Relaxed structures from a DFT study of N on O's site in amorphous In-Ga-Zn oxide (In:Ga:Zn = 2:2:1)

They can include metastable forms and reference structures, such as a clean host or a free molecule. Learned potentials proposed many of the starting structures, and made any amorphous part.

A periodic cell (Ga28In28NO97Zn14, charge +1), relaxed in r2SCAN:
168
Lattice="12.855 0 0 0 12.855 0 0 0 12.855" pbc="T T T"
Ga 10.048 2.862 0.035
O 5.431 3.715 0.158
O 1.23 7.388 0.325
O 10.826 7.62 0.347
Zn 7.86 9.73 0.33
O 9.712 4.676 0.535
O 8.397 2.295 0.645
Ga 0.486 3.543 0.841
In 7.506 4.55 0.824
O 8.097 11.671 0.808
O 11.672 2.563 0.919
O 5.799 9.96 1.041
O 0.824 10.199 0.984
O 3.255 9.145 1.122
O 3.747 0.818 1.203
O 12.683 0.004 1.386
O 10.871 10.688 1.431
In 6.027 11.968 1.393
Ga 1.86 0.556 1.531
In 5.24 2.211 1.578
O 12.826 5.089 1.677
O 3.333 5.397 1.671
Ga 1.452 8.619 1.757
O 1.538 2.44 1.934
Zn 10.931 5.022 2.035
O 8.457 8.936 1.997
O 7.517 6.15 2.18
In 10.595 8.526 2.245
Ga 12.62 11.055 2.207
Ga 11.574 1.18 2.29
O 9.838 0.586 2.534
O 6.549 0.804 2.507
Ga 4.414 9.645 2.504
O 6.881 3.539 2.633
Zn 1.532 5.697 2.631
In 9.238 11.396 2.661
Ga 7.173 7.878 2.774
In 8.349 2.005 2.863
Zn 4.335 6.448 2.894
O 5.357 8.094 2.974
O 12.581 9.061 2.954
O 4.772 11.461 3.097
O 10.477 6.584 3.226
O 1.985 7.497 3.182
O 1.951 12.815 3.248
O 9.725 3.708 3.294
O 4.306 2.638 3.427
Ga 2.516 2.959 3.448
In 8.599 5.471 3.881
O 10.036 9.834 3.917
O 3.007 9.885 3.906
O 12.22 11.757 3.88
O 12.02 1.819 3.956
O 7.649 11.48 3.981
O 2.265 4.664 4.202
Ga 3.072 11.737 4.24
In 6.021 12.848 4.409
In 5.887 3.604 4.514
O 12.476 4.983 4.601
O 5.121 5.681 4.575
O 7.773 7.446 4.575
Ga 2.048 8.529 4.73
In 0.483 0.443 4.9
O 7.269 1.771 4.87
Ga 11.363 6.38 4.92
In 11.927 9.975 4.896
O 1.72 2.301 5.03
In 11 3.332 5.001
Zn 9.236 8.559 5.152
O 4.156 0.034 5.405
Ga 0.973 4.089 5.634
O 7.399 4.792 5.569
O 9.944 5.386 5.644
O 1.767 11.811 5.628
O 11.144 8.009 5.68
O 3.254 7.583 5.755
Ga 8.12 11.319 5.757
In 3.571 5.455 5.924
O 0.749 9.098 5.928
O 9.387 12.698 5.991
Zn 3.328 1.738 6.072
In 6.47 6.688 6.187
Ga 8.365 1.378 6.303
O 4.818 3.059 6.254
O 9.484 2.841 6.39
O 6.556 12.063 6.388
O 8.539 9.732 6.511
O 12.385 3.365 6.66
Ga 8.76 4.53 6.907
O 11.293 10.502 6.872
Zn 4.756 11.677 6.938
O 1.99 4.839 6.982
O 12.743 0.22 7.086
O 5.665 8.469 7.09
Ga 3.814 8.528 7.226
Ga 12.278 8.349 7.355
In 1.209 11.124 7.439
O 3.439 10.31 7.507
O 5.05 5.439 7.586
O 12.748 6.597 7.574
In 10.779 12.602 7.586
O 2.267 1.836 7.704
Ga 5.698 3.67 7.772
Ga 9.774 9.804 7.892
Zn 11.876 4.912 7.96
O 8.107 1.105 8.082
N 7.694 6.88 8.059
O 7.511 3.853 8.192
In 0.207 2.083 8.264
O 9.959 5.001 8.416
Zn 1.589 6.22 8.392
O 10.578 8.203 8.366
O 3.137 7.469 8.546
O 0.382 9.526 8.546
O 10.8 1.565 8.74
Ga 6.597 8.694 8.705
Ga 9.455 6.794 8.782
O 4.851 12.399 8.819
O 9.968 11.309 9.019
In 3.519 1.199 9.094
O 5.317 2.389 9.097
In 9.038 2.703 9.217
O 0.159 4.007 9.23
O 8.176 9.448 9.162
O 2.084 11.99 9.227
In 6.62 0.507 9.3
O 6.739 6.846 9.322
In 4.517 6.385 9.594
In 3.687 10.659 9.701
O 5.191 9.198 9.859
Ga 8.68 10.813 10.247
O 0.211 1.549 10.347
O 1.817 6.066 10.372
Ga 0.322 9.672 10.368
O 4.407 4.596 10.609
Zn 11.218 1.444 10.66
O 7.538 1.966 10.666
O 9.5 6.901 10.691
O 7.476 12.041 10.706
Ga 0.708 4.66 10.813
O 2.094 9.499 10.945
O 10.166 3.196 11.045
In 6.091 3.446 10.976
O 12.578 11.303 11.042
In 1.25 12.828 10.964
O 3.206 1.145 11.063
O 12.162 8.308 11.086
Zn 7.499 6.8 11.239
Zn 10.149 5.166 11.464
Zn 2.281 7.611 11.457
Ga 10.358 8.351 11.516
O 7.494 4.946 11.613
O 12.084 5.417 11.69
O 4.201 7.129 11.689
O 9.656 10.049 11.674
O 4.181 11.116 11.763
O 10.172 0.49 11.984
O 7.107 8.448 11.99
In 5.1 9.044 12.1
Ga 4.012 0.113 12.33
In 8.01 0.542 12.282
O 1.621 3.945 12.286
In 3.615 5.016 12.529
Ga 12.464 6.982 12.536
In 11.111 11.568 12.452
O 5.865 0.563 12.664
Zn 2.411 10.473 12.737
O 2.056 12.417 12.8

A periodic cell (Ga28In28NO97Zn14, charge +1), relaxed in HSE06:
168
Lattice="12.855 0 0 0 12.855 0 0 0 12.855" pbc="T T T"
Ga 10.045 2.858 0.038
O 5.412 3.683 0.18
O 1.213 7.409 0.316
O 10.828 7.65 0.33
Zn 7.828 9.717 0.365
O 9.709 4.665 0.538
O 8.404 2.28 0.651
In 7.511 4.529 0.849
O 8.089 11.667 0.823
O 11.674 2.561 0.915
Ga 0.498 3.538 0.85
O 5.776 9.963 1.006
O 0.813 10.213 0.99
O 3.228 9.161 1.148
O 3.746 0.807 1.2
O 12.71 0.024 1.423
O 10.858 10.722 1.411
In 6.026 11.959 1.397
Ga 1.858 0.547 1.54
In 5.228 2.192 1.597
O 12.84 5.06 1.706
O 3.349 5.434 1.661
Ga 1.435 8.634 1.752
O 1.558 2.441 1.934
Zn 10.94 5.014 2.037
O 8.453 8.886 1.995
O 7.5 6.111 2.214
In 10.583 8.528 2.236
Ga 12.599 11.063 2.2
Ga 11.582 1.192 2.298
O 9.847 0.6 2.549
O 6.541 0.797 2.509
Ga 4.414 9.636 2.5
O 6.882 3.518 2.643
Zn 1.548 5.715 2.635
In 9.251 11.422 2.656
Ga 7.181 7.847 2.799
In 8.346 1.997 2.869
Zn 4.409 6.407 2.891
O 12.535 9.086 2.934
O 5.37 8.088 2.956
O 4.793 11.443 3.091
O 10.472 6.582 3.216
O 1.906 7.528 3.193
O 9.727 3.698 3.303
O 1.974 12.824 3.262
O 4.307 2.664 3.427
Ga 2.515 2.96 3.457
In 8.608 5.452 3.894
O 10.024 9.842 3.895
O 3.032 9.889 3.931
O 12.238 11.749 3.888
O 12.029 1.813 3.969
O 7.675 11.497 3.975
O 2.269 4.666 4.204
Ga 3.082 11.736 4.247
In 6.034 12.831 4.404
In 5.897 3.586 4.529
O 12.473 4.976 4.621
O 5.13 5.658 4.6
O 7.776 7.42 4.592
Ga 2.042 8.545 4.731
In 0.494 0.435 4.895
O 7.285 1.751 4.86
Ga 11.357 6.373 4.904
In 11.91 9.971 4.88
O 1.729 2.304 5.036
In 11.017 3.326 5.002
Zn 9.237 8.56 5.137
O 4.172 0.029 5.39
Ga 0.982 4.089 5.638
O 7.411 4.779 5.583
O 9.949 5.369 5.627
O 1.783 11.833 5.646
O 11.145 8 5.661
O 3.237 7.593 5.76
Ga 8.124 11.315 5.751
In 3.568 5.485 5.925
O 0.734 9.116 5.911
O 9.381 12.689 6.026
Zn 3.338 1.733 6.075
In 6.493 6.659 6.223
Ga 8.366 1.37 6.303
O 4.874 3.007 6.269
O 9.497 2.822 6.37
O 6.554 12.04 6.362
O 8.539 9.729 6.494
O 12.398 3.364 6.668
Ga 8.792 4.499 6.901
O 11.281 10.488 6.853
Zn 4.758 11.693 6.94
O 2.001 4.852 6.973
O 12.737 0.226 7.085
O 5.669 8.446 7.078
Ga 3.829 8.531 7.223
Ga 12.264 8.365 7.34
In 1.22 11.126 7.436
O 3.451 10.307 7.511
O 5.054 5.416 7.585
O 12.751 6.622 7.587
In 10.793 12.592 7.583
O 2.277 1.83 7.716
Ga 5.727 3.661 7.775
Ga 9.765 9.805 7.875
Zn 11.895 4.923 7.967
O 8.038 1.134 8.071
N 7.657 6.895 8.11
O 7.54 3.859 8.199
In 0.214 2.084 8.26
O 10.556 8.202 8.344
O 9.967 5.032 8.384
Zn 1.595 6.244 8.387
O 3.172 7.454 8.534
O 0.367 9.547 8.53
O 10.756 1.551 8.739
Ga 6.596 8.696 8.69
Ga 9.44 6.797 8.776
O 4.839 12.439 8.814
O 9.965 11.308 8.998
In 3.532 1.246 9.109
O 5.32 2.422 9.131
O 8.162 9.471 9.138
In 9.009 2.671 9.231
O 0.156 3.996 9.249
O 2.071 11.969 9.228
In 6.604 0.516 9.325
O 6.719 6.844 9.332
In 4.512 6.364 9.597
In 3.683 10.679 9.693
O 5.204 9.25 9.834
Ga 8.677 10.82 10.225
O 0.198 1.504 10.311
O 1.822 6.077 10.368
Ga 0.322 9.684 10.351
Zn 11.208 1.442 10.649
O 4.413 4.608 10.647
O 7.519 1.967 10.685
O 9.496 6.893 10.687
O 7.494 12.06 10.695
Ga 0.715 4.679 10.815
O 2.084 9.502 10.935
O 10.148 3.191 11.048
In 6.085 3.448 11.013
O 12.578 11.303 11.049
In 1.254 12.817 10.956
O 3.202 1.129 11.059
O 12.143 8.329 11.062
Zn 7.497 6.798 11.242
Zn 10.171 5.164 11.474
Zn 2.297 7.62 11.465
Ga 10.341 8.354 11.499
O 9.654 10.053 11.641
O 7.45 4.951 11.664
O 12.095 5.443 11.689
O 4.218 7.157 11.668
O 4.168 11.114 11.746
O 10.164 0.475 11.979
O 7.119 8.466 11.967
In 5.125 9.064 12.047
Ga 4.004 0.103 12.331
In 8.005 0.532 12.292
O 1.621 3.959 12.29
In 11.083 11.546 12.416
In 3.619 5.004 12.544
Ga 12.459 7.028 12.499
O 5.863 0.527 12.667
Zn 2.402 10.471 12.736
O 2.051 12.424 12.793

A periodic cell (Ga28In28NO97Zn14, net moment 1 μB), relaxed in r2SCAN:
168
Lattice="12.855 0 0 0 12.855 0 0 0 12.855" pbc="T T T"
Ga 9.972 3.129 0.02
Ga 12.412 6.577 0.09
O 5.433 3.743 0.175
Zn 7.831 9.689 0.289
O 1.142 7.402 0.387
O 10.852 7.556 0.374
O 8.444 2.259 0.614
O 9.612 4.793 0.686
In 7.466 4.644 0.845
O 8.133 11.633 0.752
Ga 0.428 3.585 0.856
O 11.592 2.719 0.976
O 3.709 0.975 1.149
O 3.269 9.134 1.089
O 5.795 9.985 1.07
O 0.918 10.28 1.2
In 6.061 11.978 1.344
O 12.712 0.241 1.413
O 10.946 10.719 1.381
Ga 1.861 0.686 1.538
In 5.275 2.249 1.592
O 12.733 5.251 1.577
O 3.284 5.341 1.73
Ga 1.394 8.598 1.827
O 1.495 2.562 1.987
O 8.474 8.98 2
Ga 12.634 11.344 2.086
Zn 10.831 4.967 2.163
In 10.605 8.501 2.231
Ga 11.505 1.318 2.308
O 7.462 6.179 2.256
O 9.836 0.574 2.549
O 6.556 0.792 2.486
Ga 4.404 9.687 2.493
O 6.877 3.534 2.607
In 9.255 11.365 2.625
Zn 1.498 5.722 2.682
In 8.346 2.009 2.814
Ga 7.159 7.926 2.775
Zn 4.246 6.514 2.927
O 5.34 8.137 2.976
O 12.605 8.68 2.963
O 4.746 11.522 3.06
O 1.976 0.05 3.248
O 2.178 7.48 3.186
O 10.415 6.591 3.29
O 4.326 2.642 3.449
O 9.697 3.697 3.371
Ga 2.556 3.025 3.458
O 12.279 11.736 3.825
In 8.584 5.508 3.944
O 10.13 9.834 3.885
O 3.021 9.919 3.904
O 11.97 1.862 4.003
O 7.675 11.476 3.97
O 2.277 4.71 4.222
Ga 3.055 11.774 4.236
In 6.008 12.838 4.39
In 5.912 3.643 4.513
O 12.517 5.036 4.53
O 5.122 5.71 4.557
O 7.765 7.536 4.573
Ga 2.183 8.501 4.747
O 7.228 1.778 4.841
In 12.092 9.896 4.752
In 0.482 0.49 4.875
Ga 11.391 6.419 4.932
O 1.731 2.339 5.021
In 10.946 3.366 5.093
Zn 9.253 8.601 5.127
O 4.141 0.031 5.421
O 7.411 4.793 5.548
Ga 0.972 4.121 5.617
O 1.708 11.788 5.593
O 10.061 5.358 5.707
O 11.182 8.06 5.717
O 3.389 7.602 5.788
Ga 8.145 11.393 5.754
O 0.811 8.98 5.883
O 9.376 12.813 5.932
In 3.617 5.447 5.953
Zn 3.338 1.766 6.065
O 4.809 3.096 6.248
In 6.466 6.729 6.179
Ga 8.323 1.489 6.282
O 6.538 12.035 6.365
O 9.432 2.926 6.486
O 8.748 9.859 6.508
O 12.402 3.403 6.654
O 11.595 10.803 6.697
O 2.009 4.837 6.969
Zn 4.744 11.666 6.962
O 12.765 0.372 7.055
Ga 8.764 4.762 7.071
Ga 12.43 8.267 7.328
Ga 3.835 8.528 7.311
O 5.707 8.451 7.251
In 1.094 11.227 7.431
N 8.237 6.623 7.473
In 10.761 12.811 7.507
O 5.073 5.472 7.57
O 12.745 6.518 7.575
Ga 10.202 10.019 7.612
O 3.448 10.312 7.555
O 2.293 1.87 7.707
Ga 5.7 3.705 7.77
O 8.107 1.092 8.049
Zn 11.804 4.88 7.952
O 7.472 3.89 8.225
In 0.249 2.138 8.29
Zn 1.59 6.129 8.416
O 10.713 8.442 8.364
O 0.426 9.529 8.492
O 3.111 7.443 8.576
O 10.024 4.655 8.67
O 10.843 1.592 8.768
Ga 9.156 7.544 8.799
O 4.832 12.421 8.836
O 9.924 11.337 8.865
Ga 6.352 8.576 9.002
In 3.542 1.255 9.107
O 5.333 2.397 9.084
In 9.05 2.712 9.146
O 0.224 4.059 9.205
O 8.106 9.134 9.202
O 2.01 12.035 9.217
In 6.64 0.476 9.289
O 6.429 6.852 9.614
In 4.402 6.315 9.714
In 3.603 10.733 9.761
O 5.08 9.328 10.069
Ga 8.697 10.662 10.08
Ga 0.316 9.65 10.331
O 0.209 1.616 10.387
O 1.837 6.049 10.386
O 7.544 1.926 10.633
Zn 10.359 5.108 10.616
O 9.485 6.955 10.564
O 7.541 11.931 10.605
Zn 11.213 1.455 10.708
O 4.322 4.487 10.659
Ga 0.727 4.654 10.821
In 1.212 0.004 10.988
In 6.101 3.44 10.972
O 12.24 8.271 11.033
O 2.067 9.524 10.987
O 12.577 11.289 11.017
O 3.161 1.162 11.059
O 10.177 3.167 11.058
Zn 7.458 6.736 11.262
Zn 2.121 7.614 11.516
Ga 10.506 8.216 11.507
O 9.641 9.894 11.55
O 7.502 4.876 11.625
O 12.033 5.345 11.641
O 4.042 7.068 11.802
O 4.104 11.192 11.836
O 10.152 0.347 11.854
In 8.054 0.52 12.215
O 6.992 8.322 12.154
In 4.977 8.956 12.237
Ga 3.991 0.166 12.337
O 1.577 3.975 12.335
In 10.975 11.407 12.293
O 5.878 0.558 12.63
In 3.61 4.998 12.589
Zn 2.378 10.523 12.78
O 1.988 12.479 12.843

A periodic cell (Ga28In28NO97Zn14, net moment 1 μB), relaxed in HSE06:
168
Lattice="12.855 0 0 0 12.855 0 0 0 12.855" pbc="T T T"
Ga 9.966 3.116 0.028
Ga 12.403 6.565 0.106
O 5.42 3.719 0.19
Zn 7.793 9.679 0.327
O 1.12 7.41 0.393
O 10.856 7.563 0.367
O 8.454 2.231 0.622
O 9.6 4.769 0.705
O 8.126 11.631 0.769
Ga 0.432 3.581 0.857
In 7.464 4.631 0.871
O 11.594 2.72 0.984
O 5.775 10.004 1.044
O 3.715 0.961 1.145
O 3.265 9.146 1.084
O 0.929 10.299 1.221
In 6.062 11.983 1.349
O 12.722 0.252 1.446
O 10.943 10.744 1.364
Ga 1.865 0.68 1.542
In 5.261 2.24 1.608
O 12.732 5.244 1.578
O 3.295 5.37 1.716
Ga 1.381 8.611 1.823
O 1.509 2.564 1.979
O 8.466 8.936 2.003
Ga 12.623 11.348 2.083
Zn 10.828 4.946 2.177
In 10.591 8.491 2.225
Ga 11.51 1.327 2.323
O 7.453 6.149 2.287
O 6.544 0.793 2.488
Ga 4.404 9.691 2.482
O 9.843 0.585 2.571
O 6.875 3.516 2.613
In 9.269 11.386 2.616
Zn 1.521 5.737 2.662
In 8.339 2.001 2.818
Ga 7.161 7.895 2.798
Zn 4.266 6.514 2.93
O 12.578 8.694 2.938
O 5.348 8.142 2.956
O 4.766 11.515 3.059
O 2.156 7.506 3.184
O 1.994 0.061 3.259
O 10.406 6.583 3.29
O 4.32 2.671 3.443
O 9.696 3.685 3.389
Ga 2.548 3.026 3.464
O 12.304 11.721 3.831
O 10.126 9.837 3.858
O 3.036 9.931 3.91
O 11.975 1.854 4.022
In 8.589 5.49 3.96
O 7.705 11.495 3.964
O 2.26 4.712 4.211
Ga 3.065 11.78 4.242
In 6.021 12.825 4.387
In 5.91 3.637 4.518
O 12.496 5.019 4.551
O 5.114 5.697 4.565
O 7.763 7.517 4.589
Ga 2.186 8.52 4.742
In 12.079 9.885 4.735
O 7.239 1.766 4.832
In 0.491 0.483 4.871
Ga 11.377 6.409 4.929
O 1.737 2.339 5.025
In 10.953 3.36 5.104
Zn 9.247 8.608 5.11
O 4.157 0.029 5.41
O 7.409 4.785 5.548
Ga 0.974 4.119 5.614
O 1.725 11.81 5.614
O 10.054 5.351 5.704
O 11.181 8.054 5.701
Ga 8.155 11.4 5.748
O 3.381 7.618 5.787
O 0.797 8.979 5.856
In 3.613 5.478 5.952
O 9.372 12.817 5.965
Zn 3.347 1.764 6.069
In 6.48 6.703 6.201
Ga 8.319 1.493 6.284
O 4.851 3.057 6.256
O 6.542 12.021 6.34
O 9.434 2.924 6.475
O 8.756 9.865 6.491
O 12.414 3.392 6.659
O 11.592 10.805 6.677
O 2.017 4.843 6.951
Zn 4.754 11.684 6.968
O 12.758 0.371 7.06
Ga 8.78 4.75 7.075
Ga 12.431 8.27 7.31
O 5.723 8.425 7.253
Ga 3.858 8.527 7.309
In 1.075 11.246 7.43
O 5.084 5.464 7.542
N 8.249 6.61 7.482
In 10.767 12.809 7.509
O 12.746 6.527 7.581
Ga 10.206 10.022 7.593
O 3.487 10.305 7.565
O 2.304 1.85 7.721
Ga 5.719 3.709 7.766
O 8.053 1.129 8.044
Zn 11.825 4.87 7.956
O 7.486 3.902 8.23
In 0.262 2.132 8.289
O 10.706 8.444 8.336
Zn 1.596 6.138 8.406
O 0.414 9.543 8.47
O 3.139 7.421 8.556
O 10.037 4.64 8.67
O 10.808 1.582 8.763
Ga 9.16 7.555 8.799
O 9.92 11.333 8.845
O 4.833 12.463 8.838
Ga 6.346 8.571 9.008
In 3.568 1.303 9.12
O 5.338 2.44 9.113
In 9.038 2.711 9.146
O 0.235 4.042 9.218
O 8.099 9.133 9.197
O 1.995 11.999 9.217
In 6.638 0.489 9.313
O 6.403 6.854 9.627
In 4.391 6.326 9.743
In 3.604 10.742 9.751
O 5.078 9.343 10.063
Ga 8.702 10.66 10.067
Ga 0.318 9.661 10.311
O 0.193 1.57 10.354
O 1.84 6.057 10.377
O 7.534 1.932 10.648
Zn 10.37 5.101 10.607
O 9.488 6.959 10.557
O 7.562 11.942 10.59
Zn 11.196 1.449 10.695
O 4.334 4.508 10.688
Ga 0.734 4.669 10.821
O 3.155 1.148 11.05
In 6.102 3.45 10.999
O 12.236 8.289 11.009
O 2.059 9.523 10.975
O 12.58 11.287 11.023
In 1.22 12.848 10.972
O 10.165 3.162 11.068
Zn 7.453 6.744 11.261
Zn 2.105 7.62 11.526
Ga 10.514 8.216 11.497
O 9.656 9.894 11.524
O 12.04 5.358 11.634
O 7.467 4.891 11.672
O 4.029 7.081 11.809
O 4.081 11.197 11.815
O 10.146 0.331 11.853
O 6.974 8.336 12.144
In 8.054 0.51 12.217
In 4.968 8.964 12.222
Ga 3.988 0.161 12.331
O 1.573 3.991 12.338
In 10.97 11.397 12.273
O 5.879 0.525 12.623
In 3.618 5.001 12.598
Zn 2.367 10.528 12.771
O 1.975 12.494 12.835

A periodic cell (Ga28In28NO97Zn14, charge -1), relaxed in r2SCAN:
168
Lattice="12.855 0 0 0 12.855 0 0 0 12.855" pbc="T T T"
Ga 12.376 6.597 0.1
O 5.438 3.748 0.184
Zn 7.824 9.68 0.274
O 1.106 7.422 0.385
O 10.813 7.572 0.387
O 8.447 2.25 0.594
O 9.596 4.784 0.646
O 8.142 11.634 0.73
In 7.454 4.652 0.83
Ga 0.431 3.615 0.861
O 11.59 2.729 0.951
O 3.681 1.027 1.114
O 3.267 9.12 1.078
O 5.79 9.98 1.061
O 0.955 10.293 1.281
In 6.078 11.965 1.335
O 12.722 0.253 1.429
O 10.971 10.738 1.355
Ga 1.85 0.701 1.532
In 5.285 2.241 1.584
O 12.696 5.262 1.573
O 3.219 5.282 1.778
Ga 1.352 8.576 1.848
O 1.485 2.584 1.994
O 8.436 8.972 1.974
Zn 10.803 4.938 2.125
Ga 12.626 11.355 2.104
O 7.472 6.188 2.222
Ga 11.501 1.338 2.286
In 10.529 8.481 2.29
O 9.847 0.573 2.539
O 6.559 0.788 2.464
Ga 4.396 9.673 2.486
O 6.894 3.537 2.602
In 9.275 11.348 2.608
In 8.348 1.998 2.794
Ga 7.148 7.925 2.804
Zn 1.301 5.747 2.926
Zn 4.189 6.486 2.946
O 5.312 8.11 2.953
O 12.563 8.613 2.975
O 4.741 11.522 3.036
O 1.996 0.056 3.237
O 2.157 7.483 3.211
O 9.708 3.669 3.347
O 10.409 6.542 3.272
O 4.353 2.626 3.446
Ga 2.598 3.072 3.422
In 8.577 5.497 3.912
O 3.034 9.925 3.92
O 10.087 9.852 3.872
O 7.665 11.485 3.914
O 12.315 11.725 3.855
O 11.988 1.877 3.979
Ga 3.075 11.784 4.228
O 2.387 4.714 4.273
In 6.027 12.826 4.377
In 5.926 3.647 4.511
O 12.746 5.216 4.465
O 5.144 5.706 4.575
O 7.738 7.494 4.553
O 7.238 1.766 4.817
Ga 2.155 8.534 4.761
In 11.975 9.878 4.756
In 0.509 0.503 4.858
Ga 11.44 6.415 4.873
O 1.756 2.357 4.986
In 10.913 3.285 5.102
O 4.177 0.038 5.41
O 7.465 4.762 5.536
Ga 1.03 4.134 5.62
O 1.768 11.853 5.619
O 10.203 5.251 5.653
O 11.191 8.013 5.745
Ga 8.178 11.309 5.674
O 3.344 7.611 5.805
Zn 9.139 8.074 5.801
O 0.778 9.046 5.879
O 9.366 12.78 5.913
Zn 3.357 1.768 6.034
In 3.643 5.469 5.978
In 6.507 6.692 6.247
Ga 8.315 1.455 6.262
O 4.854 3.07 6.252
O 6.566 11.96 6.319
O 9.435 2.881 6.508
O 8.819 9.857 6.518
O 12.424 3.444 6.598
O 11.625 10.829 6.736
Zn 4.774 11.648 6.944
O 12.75 0.419 7.009
O 2.042 4.832 7.003
Ga 8.808 4.883 7.057
N 8.435 6.79 7.231
Ga 12.418 8.27 7.346
O 5.71 8.445 7.265
Ga 3.846 8.527 7.316
In 1.09 11.188 7.394
O 3.458 10.311 7.547
In 10.759 12.826 7.477
O 5.089 5.463 7.583
O 12.772 6.533 7.594
O 2.3 1.886 7.678
Ga 10.226 10.056 7.663
Ga 5.74 3.704 7.762
Zn 11.815 4.903 7.913
O 8.066 1.103 8.03
O 7.504 3.957 8.206
In 0.252 2.151 8.26
Zn 1.609 6.15 8.415
O 10.732 8.477 8.409
O 0.455 9.508 8.503
O 10.038 4.694 8.639
O 3.127 7.446 8.587
O 10.834 1.606 8.74
Ga 9.134 7.526 8.757
O 4.832 12.43 8.814
O 9.92 11.38 8.897
Ga 6.336 8.564 9.023
In 3.544 1.264 9.077
O 5.338 2.417 9.086
In 9.045 2.736 9.081
O 0.193 4.055 9.201
O 8.088 9.133 9.205
O 1.998 12.027 9.188
In 6.632 0.481 9.298
O 6.377 6.848 9.644
In 4.372 6.302 9.758
In 3.591 10.74 9.756
O 5.063 9.338 10.08
Ga 8.676 10.659 10.075
O 0.203 1.597 10.348
Ga 0.31 9.642 10.336
O 1.825 6.06 10.385
O 9.47 6.958 10.543
O 7.542 1.934 10.622
Zn 10.357 5.122 10.595
O 7.522 11.93 10.607
Zn 11.204 1.461 10.671
O 4.287 4.472 10.699
Ga 0.708 4.667 10.812
O 3.158 1.146 11.028
O 10.171 3.176 11.02
In 6.086 3.444 10.974
O 2.058 9.527 11.003
O 12.575 11.286 11.01
In 1.212 12.85 10.965
O 12.222 8.281 11.056
Zn 7.455 6.736 11.251
Zn 2.104 7.615 11.539
Ga 10.48 8.216 11.508
O 9.625 9.899 11.544
O 7.491 4.874 11.609
O 12.02 5.366 11.634
O 10.155 0.362 11.838
O 4.016 7.056 11.834
O 4.088 11.201 11.834
O 6.978 8.331 12.122
In 8.052 0.521 12.2
In 4.959 8.947 12.243
Ga 3.979 0.171 12.331
O 1.557 3.972 12.318
In 10.964 11.412 12.274
O 5.868 0.557 12.628
In 3.584 4.99 12.639
Ga 9.964 3.121 12.837
Zn 2.369 10.523 12.801
O 1.972 12.483 12.835
